Relaxed crystal structures

Li3B5O9 (C2), relaxed in r2SCAN:
{"group": "C2", "cell": {"a": 9.787, "b": 8.212, "c": 6.395, "beta": 127.07}, "sites": [["Li", "2a", 0, 0, 0], ["Li", "4c", 0.2372, 0.0994, 0.842], ["B", "2a", 0, 0.295, 0], ["B", "4c", 0.0739, 0.1236, 0.3849], ["B", "4c", 0.2256, 0.3793, 0.4661], ["O", "2b", 0, 0.0489, 0.5], ["O", "4c", 0.0572, 0.1897, 0.8767], ["O", "4c", 0.1427, 0.4028, 0.2016], ["O", "4c", 0.1616, 0.9896, 0.3513], ["O", "4c", 0.1995, 0.2454, 0.5641]]}

Li4As2O7 (C2), relaxed in r2SCAN:
{"group": "C2", "cell": {"a": 5.326, "b": 9.316, "c": 7.225, "beta": 110.9}, "sites": [["Li", "4c", 0.8931, 0.344, 0.1443], ["Li", "4c", 0.8966, 0.6662, 0.1482], ["As", "4c", 0.9441, 0.0078, 0.2507], ["O", "2b", 0, 0.033, 0.5], ["O", "4c", 0.2429, 0.0035, 0.2274], ["O", "4c", 0.7628, 0.1537, 0.1498], ["O", "4c", 0.7661, 0.8572, 0.17]]}

Li2Si2O5 (Aea2), relaxed in r2SCAN:
{"group": "Aea2", "cell": {"a": 5.652, "b": 14.684, "c": 4.758}, "sites": [["Li", "8b", 0.0959, 0.8, 0.49], ["Si", "8b", 0.9064, 0.8986, 0.9909], ["O", "4a", 0, 0, 0.9232], ["O", "8b", 0.074, 0.8175, 0.8968], ["O", "8b", 0.8523, 0.8898, 0.3302]]}

Li3B5O9 (C2), relaxed in r2SCAN:
{"group": "C2", "cell": {"a": 9.326, "b": 8.367, "c": 6.462, "beta": 128.49}, "sites": [["Li", "2b", 0, 0.91, 0.5], ["Li", "4c", 0.0953, 0.3042, 0.8954], ["B", "2b", 0, 0.1952, 0.5], ["B", "4c", 0.0618, 0.0186, 0.8847], ["B", "4c", 0.7692, 0.8749, 0.6917], ["O", "2a", 0, 0.1229, 0], ["O", "4c", 0.9142, 0.9039, 0.6944], ["O", "4c", 0.2258, 0.9253, 0.1009], ["O", "4c", 0.6209, 0.7965, 0.4795], ["O", "4c", 0.1142, 0.1022, 0.7452]]}

Li2Si3O7 (C2), relaxed in r2SCAN:
{"group": "C2", "cell": {"a": 8.9, "b": 5.07, "c": 7.357, "beta": 114.29}, "sites": [["Li", "4c", 0.6628, 0.12, 0.5051], ["Si", "4c", 0.86, -0.1461, 0.0784], ["Si", "2b", 0, 0.097, 0.5], ["O", "2a", 0, -0.0781, 0], ["O", "4c", 0.7095, 0.0599, -0.0123], ["O", "4c", 0.9395, -0.1389, 0.3202], ["O", "4c", 0.8485, 0.2604, 0.4975]]}

Li2Si2O5 (P1), relaxed in r2SCAN:
{"group": "P1", "cell": {"a": 5.292, "b": 5.297, "c": 9.504, "alpha": 90.14, "beta": 106.01, "gamma": 120.01}, "sites": [["Li", "1a", 0.892, 0.767, 0.332], ["Li", "1a", 0.2277, 0.4419, 0.3267], ["Li", "1a", 0.7035, 0.8281, 0.5512], ["Li", "1a", 1.0506, 0.5234, 0.5468], ["Si", "1a", 0.0857, 0.0126, 0.0637], ["Si", "1a", 0.6809, 0.3097, 0.9543], ["Si", "1a", 0.575, 0.1048, 0.3354], ["Si", "1a", 0.4018, 0.1934, 0.6039], ["O", "1a", 0.3617, 0.135, 0.9934], ["O", "1a", 0.9048, 0.1866, 0.0269], ["O", "1a", 0.8525, 0.6617, 1.0112], ["O", "1a", 0.2341, 0.0771, 0.2469], ["O", "1a", 0.8503, 0.3983, 0.3121], ["O", "1a", 0.5487, 0.7978, 0.3038], ["O", "1a", 0.6238, 0.16, 0.5179], ["O", "1a", 0.375, 0.4698, 0.5565], ["O", "1a", 0.0807, 0.8868, 0.558], ["O", "1a", 0.6048, 0.2525, 0.7782]]}

Li2Si2O5 (C2221), relaxed in r2SCAN:
{"group": "C222_1", "cell": {"a": 5.022, "b": 17.703, "c": 5.113}, "sites": [["Li", "8c", 0.2245, 0.2127, 0.1728], ["Si", "4b", 0, 0.1514, 0.75], ["Si", "4b", 0.5, 0.0494, 0.75], ["O", "4a", 0.5979, 0, 0], ["O", "8c", 0.2508, 0.0993, 0.8545], ["O", "8c", 0.9004, 0.2031, 0.9874]]}

Li2Si4O9 (C2), relaxed in r2SCAN:
{"group": "C2", "cell": {"a": 8.54, "b": 4.834, "c": 10.275, "beta": 78.62}, "sites": [["Li", "4c", 0.2138, 0.864, 0.0726], ["Si", "4c", -0.0225, 0.8502, 0.353], ["Si", "4c", 0.1676, 0.3415, 0.2444], ["O", "2b", 0, 0.7711, 0.5], ["O", "4c", 0.0096, 0.1727, 0.318], ["O", "4c", 0.1097, 0.6704, 0.2473], ["O", "4c", 0.7968, 0.7899, 0.3394], ["O", "4c", 0.2685, 0.7437, 0.9027]]}

Li2Si2O5 (Ccc2), relaxed in PBEsol:
{"group": "Ccc2", "cell": {"a": 5.827, "b": 14.674, "c": 4.79}, "sites": [["Li", "8d", 0.3479, 0.0575, 0.49], ["Si", "8d", 0.1559, 0.1478, 0.9871], ["O", "4c", 0.25, 0.25, 0.928], ["O", "8d", 0.3317, 0.071, 0.8924], ["O", "8d", 0.0949, 0.1372, 0.3239]]}

Li2Si2O5 (P1), relaxed in PBEsol:
{"group": "P1", "cell": {"a": 5.311, "b": 5.316, "c": 9.54, "alpha": 90, "beta": 106.19, "gamma": 120.02}, "sites": [["Li", "1a", 0.892, 0.767, 0.332], ["Li", "1a", 0.227, 0.4413, 0.3268], ["Li", "1a", 0.7036, 0.8268, 0.5495], ["Li", "1a", 0.052, 0.5236, 0.5468], ["Si", "1a", 0.0858, 0.0122, 0.064], ["Si", "1a", 0.6803, 0.3094, 0.9543], ["Si", "1a", 0.5758, 0.105, 0.3359], ["Si", "1a", 0.4016, 0.1932, 0.6032], ["O", "1a", 0.361, 0.1331, 0.9933], ["O", "1a", 0.906, 0.1877, 0.0273], ["O", "1a", 0.8506, 0.6614, 0.0114], ["O", "1a", 0.2332, 0.0768, 0.2475], ["O", "1a", 0.8504, 0.3989, 0.3119], ["O", "1a", 0.5491, 0.7972, 0.3055], ["O", "1a", 0.6273, 0.1615, 0.5191], ["O", "1a", 0.3749, 0.4698, 0.5553], ["O", "1a", 0.0808, 0.8854, 0.5568], ["O", "1a", 0.6043, 0.2525, 0.7782]]}
